Relaxed structures from a DFT study of Ti at the coincidence interface of Cu(111) with Ti-terminated TiN(111)

They can include metastable forms and reference structures, such as a clean host or a free molecule. Learned potentials proposed many of the starting structures, and made any amorphous part.

A slab (Cu83N27Ti37, net moment 5.6 μB), relaxed in r2SCAN with the first 30 atoms held:
147
Lattice="7.5849 4.3791 0 -7.5849 4.3791 0 0 0 34.93" pbc="T T F"
N -1.696 2.94 12.618
N 3.361 2.94 12.618
N 0.833 7.319 12.618
N 0.833 1.48 12.66
N -4.224 4.399 12.66
N 0.833 4.399 12.66
N 5.889 4.399 12.66
N -1.696 5.859 12.66
N 3.361 5.859 12.66
Ti -2.523 1.507 13.802
Ti 2.534 1.507 13.802
Ti -0.041 2.94 13.802
Ti 5.015 2.94 13.802
Ti -2.523 4.372 13.802
Ti 2.534 4.372 13.802
Ti 0.006 5.886 13.802
Ti 2.487 7.319 13.802
Ti 0.006 8.751 13.802
Cu -1.696 2.94 16.009
Cu 3.361 2.94 16.009
Cu 0.833 7.319 16.009
Cu -0.502 0.866 16.082
Cu -4.089 2.943 16.082
Cu 0.968 2.943 16.082
Cu -5.553 5.011 16.082
Cu -0.496 5.011 16.082
Cu 4.561 5.011 16.082
Cu -3.03 5.244 16.082
Cu 2.026 5.245 16.082
Cu -1.56 7.322 16.082
Ti -0.01 0.02 6.502
Ti -2.538 1.48 6.502
Ti 2.519 1.48 6.502
Ti -5.067 2.939 6.502
Ti -0.01 2.939 6.502
Ti 5.046 2.939 6.502
Ti -2.538 4.399 6.502
Ti 2.519 4.399 6.502
Ti -0.01 5.859 6.502
N -0.853 1.48 7.655
N -3.381 2.939 7.655
N 1.676 2.939 7.655
N -5.909 4.399 7.655
N -0.853 4.399 7.655
N 4.204 4.399 7.655
N -3.381 5.859 7.655
N 1.676 5.859 7.655
N -0.853 7.318 7.655
Ti 0.833 1.479 8.877
Ti -1.695 2.939 8.881
Ti 3.361 2.939 8.88
Ti -4.224 4.399 8.877
Ti 0.833 4.399 8.877
Ti 5.89 4.399 8.877
Ti -1.695 5.859 8.877
Ti 3.361 5.859 8.877
Ti 0.833 7.318 8.881
N -0.01 0.019 10.149
N -2.538 1.48 10.149
N 2.519 1.48 10.149
N -5.067 2.939 10.149
N -0.011 2.94 10.15
N 5.046 2.939 10.149
N -2.538 4.399 10.149
N 2.519 4.399 10.149
N -0.01 5.859 10.149
Ti -0.851 1.476 11.425
Ti -3.386 2.94 11.424
Ti 1.671 2.939 11.424
Ti -5.907 4.403 11.424
Ti -0.851 4.403 11.424
Ti 4.206 4.403 11.424
Ti -3.379 5.855 11.425
Ti 1.678 5.855 11.425
Ti -0.857 7.319 11.424
Cu -2.934 2.19 18.153
Cu -0.42 2.24 18.156
Cu 2.12 2.19 18.153
Cu -6.779 4.394 18.155
Cu -4.22 4.401 18.159
Cu -1.723 4.393 18.156
Cu 0.836 4.402 18.16
Cu 3.333 4.393 18.154
Cu 5.892 4.402 18.159
Cu -2.948 6.619 18.155
Cu -0.407 6.567 18.153
Cu 2.107 6.619 18.154
Cu -1.687 1.483 20.224
Cu 0.836 1.48 20.216
Cu -5.488 3.675 20.221
Cu -2.961 3.667 20.225
Cu -0.431 3.675 20.221
Cu 2.095 3.667 20.225
Cu 4.625 3.675 20.221
Cu -4.22 5.864 20.217
Cu -1.693 5.859 20.216
Cu 0.841 5.861 20.224
Cu 3.368 5.862 20.21
Cu -0.433 8.041 20.217
Cu -0.425 0.744 22.277
Cu -4.217 2.943 22.288
Cu -1.69 2.943 22.287
Cu 0.835 2.942 22.287
Cu 3.362 2.944 22.288
Cu -5.486 5.134 22.287
Cu -2.961 5.136 22.277
Cu -0.427 5.131 22.286
Cu 2.11 5.136 22.276
Cu 4.633 5.134 22.287
Cu -1.691 7.317 22.288
Cu 0.838 7.318 22.287
Cu -0.427 2.203 24.349
Cu -6.75 4.395 24.348
Cu -4.224 4.408 24.348
Cu -1.699 4.406 24.35
Cu 0.847 4.408 24.348
Cu 3.371 4.407 24.35
Cu 5.896 4.395 24.348
Cu -2.962 6.592 24.349
Cu -2.949 2.216 24.361
Cu 2.095 2.216 24.359
Cu -0.426 6.584 24.359
Cu 2.109 6.593 24.35
Cu -1.711 1.458 26.426
Cu 0.862 1.458 26.424
Cu -5.48 3.673 26.405
Cu -2.986 3.667 26.426
Cu 2.137 3.668 26.426
Cu 4.633 3.673 26.405
Cu -4.213 5.861 26.416
Cu -1.699 5.894 26.425
Cu 0.852 5.894 26.426
Cu 3.364 5.86 26.417
Cu -0.424 8.057 26.416
Ti -0.425 3.672 26.539
Cu -0.424 0.77 28.459
Cu -4.236 2.93 28.466
Cu 3.387 2.931 28.466
Cu -5.46 5.124 28.464
Cu -2.939 5.126 28.459
Cu 2.092 5.126 28.462
Cu 4.611 5.123 28.467
Cu -1.686 7.345 28.464
Cu 0.838 7.346 28.466
Cu -1.709 2.932 28.587
Cu 0.86 2.931 28.586
Cu -0.424 5.156 28.585

A slab (Cu83N27Ti37, net moment 6.4 μB), relaxed in r2SCAN with the first 30 atoms held:
147
Lattice="7.5849 4.3791 0 -7.5849 4.3791 0 0 0 34.93" pbc="T T F"
N -1.696 2.94 12.618
N 3.361 2.94 12.618
N 0.833 7.319 12.618
N 0.833 1.48 12.66
N -4.224 4.399 12.66
N 0.833 4.399 12.66
N 5.889 4.399 12.66
N -1.696 5.859 12.66
N 3.361 5.859 12.66
Ti -2.523 1.507 13.802
Ti 2.534 1.507 13.802
Ti -0.041 2.94 13.802
Ti 5.015 2.94 13.802
Ti -2.523 4.372 13.802
Ti 2.534 4.372 13.802
Ti 0.006 5.886 13.802
Ti 2.487 7.319 13.802
Ti 0.006 8.751 13.802
Cu -1.696 2.94 16.009
Cu 3.361 2.94 16.009
Cu 0.833 7.319 16.009
Cu -0.502 0.866 16.082
Cu -4.089 2.943 16.082
Cu 0.968 2.943 16.082
Cu -5.553 5.011 16.082
Cu -0.496 5.011 16.082
Cu 4.561 5.011 16.082
Cu -3.03 5.244 16.082
Cu 2.026 5.245 16.082
Cu -1.56 7.322 16.082
Ti -0.009 0.019 6.502
Ti -2.538 1.48 6.502
Ti 2.519 1.48 6.502
Ti -5.066 2.939 6.502
Ti -0.01 2.939 6.502
Ti 5.047 2.939 6.502
Ti -2.538 4.399 6.502
Ti 2.519 4.398 6.502
Ti -0.009 5.859 6.502
N -0.853 1.479 7.655
N -3.381 2.939 7.655
N 1.676 2.939 7.655
N -5.909 4.399 7.655
N -0.853 4.399 7.655
N 4.204 4.399 7.655
N -3.381 5.859 7.655
N 1.676 5.859 7.655
N -0.852 7.318 7.655
Ti 0.833 1.479 8.877
Ti -1.695 2.939 8.881
Ti 3.361 2.939 8.881
Ti -4.223 4.399 8.877
Ti 0.833 4.399 8.877
Ti 5.89 4.399 8.877
Ti -1.695 5.858 8.877
Ti 3.361 5.858 8.877
Ti 0.833 7.318 8.881
N -0.01 0.019 10.15
N -2.538 1.48 10.149
N 2.519 1.48 10.149
N -5.067 2.939 10.149
N -0.011 2.939 10.15
N 5.046 2.939 10.15
N -2.538 4.399 10.15
N 2.519 4.399 10.149
N -0.01 5.859 10.149
Ti -0.85 1.476 11.425
Ti -3.386 2.939 11.424
Ti 1.671 2.939 11.424
Ti -5.907 4.403 11.424
Ti -0.85 4.404 11.424
Ti 4.206 4.404 11.424
Ti -3.379 5.855 11.424
Ti 1.678 5.855 11.424
Ti -0.858 7.319 11.424
Cu -2.937 2.189 18.154
Cu -0.421 2.241 18.153
Cu 2.12 2.19 18.153
Cu -6.779 4.393 18.154
Cu -4.221 4.401 18.159
Cu -1.722 4.392 18.154
Cu 0.834 4.401 18.157
Cu 3.332 4.392 18.154
Cu 5.89 4.401 18.159
Cu -2.948 6.619 18.154
Cu -0.407 6.57 18.155
Cu 2.107 6.62 18.155
Cu -1.686 1.484 20.221
Cu 0.836 1.483 20.215
Cu -5.487 3.678 20.222
Cu -2.959 3.667 20.222
Cu -0.429 3.676 20.223
Cu 2.094 3.667 20.223
Cu 4.624 3.676 20.221
Cu -4.217 5.863 20.221
Cu -1.691 5.859 20.214
Cu 0.841 5.861 20.221
Cu 3.363 5.859 20.214
Cu -0.433 8.049 20.222
Cu -0.425 0.754 22.287
Cu -4.221 2.942 22.282
Cu -1.691 2.945 22.286
Cu 0.836 2.942 22.289
Cu 3.363 2.944 22.287
Cu -5.486 5.134 22.286
Cu -2.957 5.134 22.281
Cu -0.428 5.133 22.286
Cu 2.101 5.131 22.287
Cu 4.631 5.135 22.28
Cu -1.693 7.321 22.282
Cu 0.836 7.32 22.28
Cu -2.951 2.217 24.348
Cu -4.222 4.406 24.348
Cu 3.371 4.406 24.35
Cu 5.898 4.406 24.348
Cu -2.958 6.597 24.349
Cu -0.427 6.59 24.349
Cu 2.103 6.589 24.349
Cu -0.426 2.214 24.351
Cu 2.102 2.215 24.352
Cu -6.746 4.399 24.35
Cu -1.694 4.407 24.351
Cu 0.837 4.404 24.352
Cu -1.681 1.491 26.412
Cu 0.84 1.491 26.423
Cu -5.484 3.664 26.408
Cu -2.962 3.684 26.409
Cu -0.42 3.673 26.423
Cu 2.101 3.674 26.423
Cu 4.642 3.684 26.409
Cu -4.225 5.87 26.412
Cu -1.7 5.868 26.407
Cu 0.839 5.856 26.412
Cu 3.38 5.87 26.408
Cu -0.422 8.043 26.409
Cu -0.447 0.723 28.463
Cu -4.217 2.946 28.468
Cu -1.73 2.944 28.464
Cu 3.409 2.946 28.464
Cu -5.46 5.101 28.463
Cu -2.953 5.136 28.473
Cu 4.632 5.136 28.473
Cu -0.444 5.172 28.463
Cu 2.123 5.173 28.463
Cu -1.689 7.325 28.468
Cu 0.839 7.326 28.474
Ti 0.839 2.947 28.637

A slab (Cu84N27Ti37, net moment 5.6 μB), relaxed in r2SCAN with the first 30 atoms held:
148
Lattice="7.5849 4.3791 0 -7.5849 4.3791 0 0 0 34.93" pbc="T T F"
N -1.696 2.94 12.618
N 3.361 2.94 12.618
N 0.833 7.319 12.618
N 0.833 1.48 12.66
N -4.224 4.399 12.66
N 0.833 4.399 12.66
N 5.889 4.399 12.66
N -1.696 5.859 12.66
N 3.361 5.859 12.66
Ti -2.523 1.507 13.802
Ti 2.534 1.507 13.802
Ti -0.041 2.94 13.802
Ti 5.015 2.94 13.802
Ti -2.523 4.372 13.802
Ti 2.534 4.372 13.802
Ti 0.006 5.886 13.802
Ti 2.487 7.319 13.802
Ti 0.006 8.751 13.802
Cu -1.696 2.94 16.009
Cu 3.361 2.94 16.009
Cu 0.833 7.319 16.009
Cu -0.502 0.866 16.082
Cu -4.089 2.943 16.082
Cu 0.968 2.943 16.082
Cu -5.553 5.011 16.082
Cu -0.496 5.011 16.082
Cu 4.561 5.011 16.082
Cu -3.03 5.244 16.082
Cu 2.026 5.245 16.082
Cu -1.56 7.322 16.082
Ti -1.701 2.936 4.426
Ti -0.022 0.04 6.479
Ti -2.522 1.508 6.525
Ti 2.518 1.478 6.486
Ti -5.043 2.939 6.478
Ti -0.044 2.939 6.524
Ti 5.048 2.939 6.486
Ti -2.522 4.37 6.525
Ti 2.518 4.4 6.486
Ti -0.022 5.838 6.478
N -5.911 4.395 7.633
N 1.674 5.862 7.633
N -0.848 7.318 7.633
N -0.851 1.476 7.684
N -3.385 2.939 7.684
N 1.69 2.939 7.65
N -0.851 4.403 7.684
N 4.197 4.386 7.651
N -3.388 5.871 7.651
Ti 0.842 1.476 8.873
Ti -1.696 2.94 8.925
Ti 3.361 2.939 8.874
Ti -4.231 4.405 8.872
Ti 0.842 4.402 8.872
Ti 5.888 4.389 8.873
Ti -1.697 5.869 8.872
Ti 3.354 5.852 8.873
Ti 0.833 7.318 8.862
N -0.009 0.019 10.144
N -5.068 2.939 10.144
N -0.009 5.86 10.144
N -2.54 1.476 10.155
N 2.518 1.48 10.15
N -0.006 2.94 10.155
N 5.046 2.939 10.151
N -2.541 4.403 10.155
N 2.518 4.399 10.151
Ti -0.85 1.474 11.427
Ti -3.388 2.94 11.426
Ti 1.669 2.94 11.421
Ti -5.908 4.402 11.421
Ti -0.849 4.406 11.427
Ti 4.207 4.405 11.421
Ti -3.378 5.854 11.421
Ti 1.677 5.856 11.422
Ti -0.856 7.319 11.422
Cu -2.936 2.19 18.154
Cu -0.421 2.241 18.154
Cu 2.12 2.19 18.154
Cu -6.779 4.393 18.155
Cu -4.222 4.401 18.158
Cu -1.722 4.393 18.155
Cu 0.835 4.401 18.158
Cu 3.334 4.393 18.154
Cu 5.891 4.401 18.158
Cu -2.949 6.62 18.154
Cu -0.408 6.569 18.154
Cu 2.107 6.62 18.154
Cu -1.688 1.482 20.222
Cu 0.836 1.48 20.215
Cu -5.488 3.675 20.222
Cu -2.961 3.666 20.223
Cu -0.431 3.675 20.222
Cu 2.095 3.667 20.223
Cu 4.625 3.675 20.222
Cu -4.216 5.861 20.222
Cu -1.693 5.859 20.215
Cu 0.84 5.861 20.222
Cu 3.364 5.859 20.215
Cu -0.433 8.046 20.223
Cu -0.429 0.751 22.286
Cu -4.223 2.94 22.286
Cu -1.694 2.941 22.285
Cu 0.834 2.94 22.286
Cu 3.363 2.941 22.285
Cu -5.486 5.131 22.285
Cu -2.957 5.13 22.286
Cu -0.43 5.132 22.285
Cu 2.1 5.13 22.286
Cu 4.627 5.131 22.285
Cu -1.695 7.319 22.286
Cu 0.834 7.32 22.285
Cu -2.956 2.213 24.351
Cu -0.427 2.212 24.352
Cu 2.101 2.213 24.351
Cu -6.748 4.402 24.351
Cu -4.22 4.402 24.351
Cu -1.691 4.402 24.351
Cu 0.837 4.402 24.351
Cu 3.365 4.402 24.351
Cu 5.893 4.402 24.351
Cu -2.955 6.591 24.352
Cu -0.427 6.592 24.351
Cu 2.101 6.591 24.352
Cu -1.688 1.485 26.411
Cu 0.84 1.484 26.41
Cu -5.481 3.674 26.411
Cu -2.953 3.674 26.411
Cu -0.424 3.674 26.411
Cu 2.104 3.674 26.411
Cu 4.632 3.674 26.411
Cu -4.217 5.864 26.411
Cu -1.688 5.863 26.41
Cu 0.84 5.864 26.411
Cu 3.369 5.863 26.41
Cu -0.425 8.053 26.411
Cu -0.425 0.755 28.452
Cu -4.217 2.944 28.452
Cu -1.689 2.944 28.453
Cu 0.839 2.944 28.452
Cu 3.368 2.944 28.453
Cu -5.481 5.133 28.452
Cu -2.953 5.134 28.452
Cu -0.425 5.134 28.452
Cu 2.104 5.134 28.452
Cu 4.632 5.133 28.452
Cu -1.689 7.323 28.452
Cu 0.839 7.323 28.453

A slab (Cu84N27Ti37, net moment 1.3 μB), relaxed in r2SCAN with the first 30 atoms held:
148
Lattice="7.5849 4.3791 0 -7.5849 4.3791 0 0 0 34.93" pbc="T T F"
N -1.696 2.94 12.618
N 3.361 2.94 12.618
N 0.833 7.319 12.618
N 0.833 1.48 12.66
N -4.224 4.399 12.66
N 0.833 4.399 12.66
N 5.889 4.399 12.66
N -1.696 5.859 12.66
N 3.361 5.859 12.66
Ti -2.523 1.507 13.802
Ti 2.534 1.507 13.802
Ti -0.041 2.94 13.802
Ti 5.015 2.94 13.802
Ti -2.523 4.372 13.802
Ti 2.534 4.372 13.802
Ti 0.006 5.886 13.802
Ti 2.487 7.319 13.802
Ti 0.006 8.751 13.802
Cu -1.696 2.94 16.009
Cu 3.361 2.94 16.009
Cu 0.833 7.319 16.009
Cu -0.502 0.866 16.082
Cu -4.089 2.943 16.082
Cu 0.968 2.943 16.082
Cu -5.553 5.011 16.082
Cu -0.496 5.011 16.082
Cu 4.561 5.011 16.082
Cu -3.03 5.244 16.082
Cu 2.026 5.245 16.082
Cu -1.56 7.322 16.082
Ti -1.685 2.942 4.424
Ti -0.026 0.047 6.469
Ti -2.523 1.507 6.531
Ti 2.518 1.479 6.488
Ti -5.036 2.939 6.47
Ti -0.041 2.939 6.533
Ti 5.047 2.939 6.488
Ti -2.523 4.371 6.532
Ti 2.518 4.4 6.488
Ti -0.026 5.831 6.469
N 1.691 2.939 7.649
N -5.912 4.394 7.629
N 4.197 4.386 7.649
N -3.388 5.871 7.649
N 1.673 5.863 7.629
N -0.847 7.318 7.629
N -0.851 1.477 7.686
N -3.384 2.939 7.685
N -0.851 4.401 7.686
Ti 0.841 1.476 8.874
Ti -1.695 2.939 8.924
Ti 3.361 2.939 8.875
Ti -4.23 4.404 8.874
Ti 0.841 4.402 8.874
Ti 5.888 4.391 8.874
Ti -1.697 5.867 8.874
Ti 3.355 5.853 8.874
Ti 0.833 7.318 8.856
N -0.009 0.018 10.143
N -5.069 2.939 10.142
N -0.009 5.861 10.143
N -2.541 1.475 10.155
N 2.519 1.48 10.151
N -0.005 2.94 10.156
N 5.046 2.939 10.151
N -2.541 4.403 10.156
N 2.519 4.399 10.151
Ti -0.85 1.474 11.427
Ti -3.388 2.94 11.427
Ti 1.67 2.94 11.422
Ti -5.908 4.402 11.42
Ti -0.849 4.406 11.427
Ti 4.207 4.404 11.422
Ti -3.378 5.854 11.422
Ti 1.677 5.857 11.42
Ti -0.856 7.319 11.42
Cu -2.936 2.19 18.154
Cu -0.421 2.241 18.154
Cu 2.12 2.19 18.154
Cu -6.779 4.393 18.155
Cu -4.222 4.401 18.158
Cu -1.723 4.393 18.155
Cu 0.835 4.401 18.158
Cu 3.334 4.393 18.154
Cu 5.891 4.401 18.158
Cu -2.949 6.62 18.154
Cu -0.408 6.569 18.154
Cu 2.107 6.62 18.155
Cu -1.688 1.482 20.222
Cu 0.836 1.48 20.215
Cu -5.488 3.675 20.222
Cu -2.961 3.667 20.223
Cu -0.431 3.675 20.222
Cu 2.095 3.667 20.223
Cu 4.625 3.675 20.222
Cu -4.216 5.861 20.222
Cu -1.693 5.859 20.215
Cu 0.841 5.861 20.222
Cu 3.364 5.859 20.215
Cu -0.433 8.046 20.223
Cu -0.429 0.751 22.286
Cu -4.223 2.94 22.286
Cu -1.694 2.941 22.285
Cu 0.834 2.94 22.286
Cu 3.363 2.941 22.286
Cu -5.486 5.132 22.285
Cu -2.957 5.13 22.286
Cu -0.43 5.132 22.285
Cu 2.1 5.13 22.286
Cu 4.627 5.131 22.285
Cu -1.695 7.319 22.286
Cu 0.834 7.32 22.286
Cu -2.956 2.213 24.351
Cu -0.427 2.212 24.352
Cu 2.101 2.213 24.351
Cu -6.748 4.402 24.352
Cu -4.22 4.402 24.351
Cu -1.691 4.402 24.352
Cu 0.837 4.402 24.351
Cu 3.365 4.402 24.352
Cu 5.893 4.402 24.351
Cu -2.955 6.591 24.352
Cu -0.427 6.592 24.351
Cu 2.101 6.591 24.352
Cu -1.688 1.485 26.411
Cu 0.84 1.484 26.41
Cu -5.481 3.674 26.411
Cu -2.953 3.674 26.411
Cu -0.424 3.674 26.411
Cu 2.104 3.675 26.411
Cu 4.632 3.674 26.411
Cu -4.217 5.864 26.411
Cu -1.688 5.863 26.41
Cu 0.84 5.864 26.411
Cu 3.369 5.863 26.41
Cu -0.424 8.054 26.411
Cu -0.425 0.755 28.452
Cu -4.217 2.944 28.452
Cu -1.689 2.944 28.453
Cu 0.839 2.944 28.452
Cu 3.368 2.944 28.453
Cu -5.481 5.134 28.452
Cu -2.953 5.134 28.452
Cu -0.425 5.134 28.452
Cu 2.104 5.134 28.452
Cu 4.632 5.134 28.452
Cu -1.689 7.323 28.452
Cu 0.84 7.323 28.453
